Relaxed crystal structures

ZnMnSe2 (Pmn21), relaxed in r2SCAN+rVV10:
{"group": "Pmn2_1", "cell": {"a": 4.02, "b": 8.151, "c": 5.746}, "sites": [["Mn", "2a", 0, 0.1279, 0], ["Zn", "2a", 0, 0.6187, 0.0019], ["Se", "2a", 0, 0.3794, 0.2578], ["Se", "2a", 0, 0.8686, 0.2397]]}

ZnMnSe2 (Pmn21), relaxed in HSE06:
{"group": "Pmn2_1", "cell": {"a": 4.084, "b": 8.251, "c": 5.816}, "sites": [["Mn", "2a", 0, 0.1292, 0], ["Zn", "2a", 0, 0.6192, 0.0023], ["Se", "2a", 0, 0.3808, 0.2595], ["Se", "2a", 0, 0.8685, 0.2391]]}

NaFeSe2 (C2/c), relaxed in r2SCAN+rVV10:
{"group": "C2/c", "cell": {"a": 10.619, "b": 10.584, "c": 13.896, "beta": 101.02}, "sites": [["Na", "8f", 0.4687, 0.1875, 0.1224], ["Na", "8f", 0.221, 0.0655, 0.6285], ["Fe", "8f", 0.4018, 0.1876, 0.8519], ["Fe", "8f", 0.15, 0.0635, 0.3508], ["Se", "4e", 0, 0.9314, 0.25], ["Se", "4e", 0, 0.4444, 0.25], ["Se", "8f", 0.1985, 0.4388, 0.0466], ["Se", "8f", 0.2554, 0.1867, 0.248], ["Se", "8f", 0.4446, 0.3105, 0.5399]]}

LiFeSe2 (Cm), relaxed in r2SCAN+rVV10:
{"group": "Cm", "cell": {"a": 6.842, "b": 12.248, "c": 6.768, "beta": 106.28}, "sites": [["Fe", "2a", 0, 0, 0], ["Fe", "4b", 0.0208, 0.1654, 0.5168], ["Li", "2a", 0.5325, 0, 0.518], ["Li", "4b", 0.0217, 0.3303, 0.0077], ["Se", "2a", 0.1313, 0, 0.3722], ["Se", "4b", 0.1355, 0.1552, 0.8753], ["Se", "4b", 0.1634, 0.319, 0.3997], ["Se", "2a", 0.6504, 0, 0.8987]]}

LiFeSe2 (Cm), relaxed in HSE06:
{"group": "Cm", "cell": {"a": 6.921, "b": 12.37, "c": 6.856, "beta": 106.49}, "sites": [["Fe", "2a", 0, 0, 0], ["Fe", "4b", 0.0215, 0.1655, 0.5209], ["Li", "2a", 0.5338, 0, 0.5228], ["Li", "4b", 0.025, 0.3313, 0.0092], ["Se", "2a", 0.1315, 0, 0.376], ["Se", "4b", 0.1378, 0.1562, 0.8788], ["Se", "4b", 0.1634, 0.3192, 0.4022], ["Se", "2a", 0.6535, 0, 0.9001]]}

LiFeSe2 (P1), relaxed in r2SCAN+rVV10:
{"group": "P1", "cell": {"a": 8.177, "b": 7.027, "c": 6.791, "alpha": 102.03, "beta": 89.89, "gamma": 107.82}, "sites": [["Fe", "1a", 0, 0, 0], ["Fe", "1a", 0.3794, 0.5028, 0.2641], ["Fe", "1a", 0.2615, 0.0074, 0.5093], ["Fe", "1a", 0.6246, 0.5011, 0.7607], ["Li", "1a", 0.7596, 0.0016, 0.4872], ["Li", "1a", 0.1327, 0.4985, 0.7543], ["Li", "1a", 0.5136, 0.0037, 0.0048], ["Li", "1a", 0.8795, 0.5107, 0.2533], ["Se", "1a", 0.2748, 0.1265, 0.1949], ["Se", "1a", 0.6426, 0.6146, 0.4554], ["Se", "1a", 0.048, 0.1104, 0.6917], ["Se", "1a", 0.4201, 0.614, 0.9599], ["Se", "1a", 0.8056, 0.1346, 0.1745], ["Se", "1a", 0.1802, 0.6463, 0.4361], ["Se", "1a", 0.5351, 0.139, 0.6815], ["Se", "1a", 0.9021, 0.6349, 0.9264]]}

NaFeSe2 (P1), relaxed in r2SCAN+rVV10:
{"group": "P1", "cell": {"a": 9.873, "b": 7.039, "c": 6.313, "alpha": 108.03, "beta": 88.94, "gamma": 112.19}, "sites": [["Fe", "1a", 0, 0, 0], ["Fe", "1a", 0.3779, 0.5035, 0.2648], ["Fe", "1a", 0.2616, 0.0039, 0.5059], ["Fe", "1a", 0.6123, 0.5194, 0.7749], ["Na", "1a", 0.7844, 0.1033, 0.6198], ["Na", "1a", 0.1489, 0.5731, 0.8836], ["Na", "1a", 0.5542, 0.1328, 0.1508], ["Na", "1a", 0.9047, 0.6273, 0.383], ["Se", "1a", 0.2493, 0.0997, 0.1687], ["Se", "1a", 0.613, 0.6146, 0.4487], ["Se", "1a", 0.0708, 0.0978, 0.6736], ["Se", "1a", 0.4506, 0.6568, 0.9816], ["Se", "1a", 0.852, 0.1717, 0.1717], ["Se", "1a", 0.1991, 0.6298, 0.4248], ["Se", "1a", 0.5034, 0.1386, 0.673], ["Se", "1a", 0.8643, 0.6145, 0.8971]]}

CuFeSe2 (P1), relaxed in r2SCAN+rVV10:
{"group": "P1", "cell": {"a": 7.807, "b": 6.762, "c": 6.706, "alpha": 100, "beta": 89.88, "gamma": 106.75}, "sites": [["Fe", "1a", 0, 0, 0], ["Fe", "1a", 0.3821, 0.5083, 0.258], ["Fe", "1a", 0.2555, 0.0038, 0.5095], ["Fe", "1a", 0.6278, 0.5007, 0.7541], ["Cu", "1a", 0.755, -0.0001, 0.4936], ["Cu", "1a", 0.1327, 0.5011, 0.7518], ["Cu", "1a", 0.5098, 0.0035, 0.0014], ["Cu", "1a", 0.8803, 0.5009, 0.2496], ["Se", "1a", 0.2843, 0.1253, 0.1872], ["Se", "1a", 0.6611, 0.6248, 0.4422], ["Se", "1a", 0.034, 0.1258, 0.6883], ["Se", "1a", 0.4116, 0.6276, 0.9451], ["Se", "1a", 0.7887, 0.1296, 0.1863], ["Se", "1a", 0.1619, 0.6313, 0.4399], ["Se", "1a", 0.5378, 0.1273, 0.6871], ["Se", "1a", 0.9103, 0.6261, 0.9355]]}

LiFeSe2 (Pna21), relaxed in r2SCAN+rVV10:
{"group": "Pna2_1", "cell": {"a": 6.824, "b": 8.175, "c": 6.536}, "sites": [["Li", "4a", 0.0846, 0.6203, 0], ["Fe", "4a", 0.0737, 0.1255, 0.0039], ["Se", "4a", 0.0654, 0.1143, 0.3652], ["Se", "4a", 0.0976, 0.6389, 0.391]]}

LiFeSe2 (P42/mcm), relaxed in r2SCAN+rVV10:
{"group": "P4_2/mcm", "cell": {"a": 5.491, "c": 5.981}, "sites": [["Fe", "2b", 0, 0, 0.25], ["Li", "2d", 0.5, 0.5, 0.25], ["Se", "4i", 0.2351, 0.2351, 0]]}

LiFeSe2 (P-42m), relaxed in r2SCAN+rVV10:
{"group": "P-42m", "cell": {"a": 5.977, "c": 5.54}, "sites": [["Li", "2e", 0.5, 0, 0], ["Fe", "1a", 0, 0, 0], ["Fe", "1c", 0, 0, 0.5], ["Se", "4n", 0.2267, 0.2267, 0.2522]]}
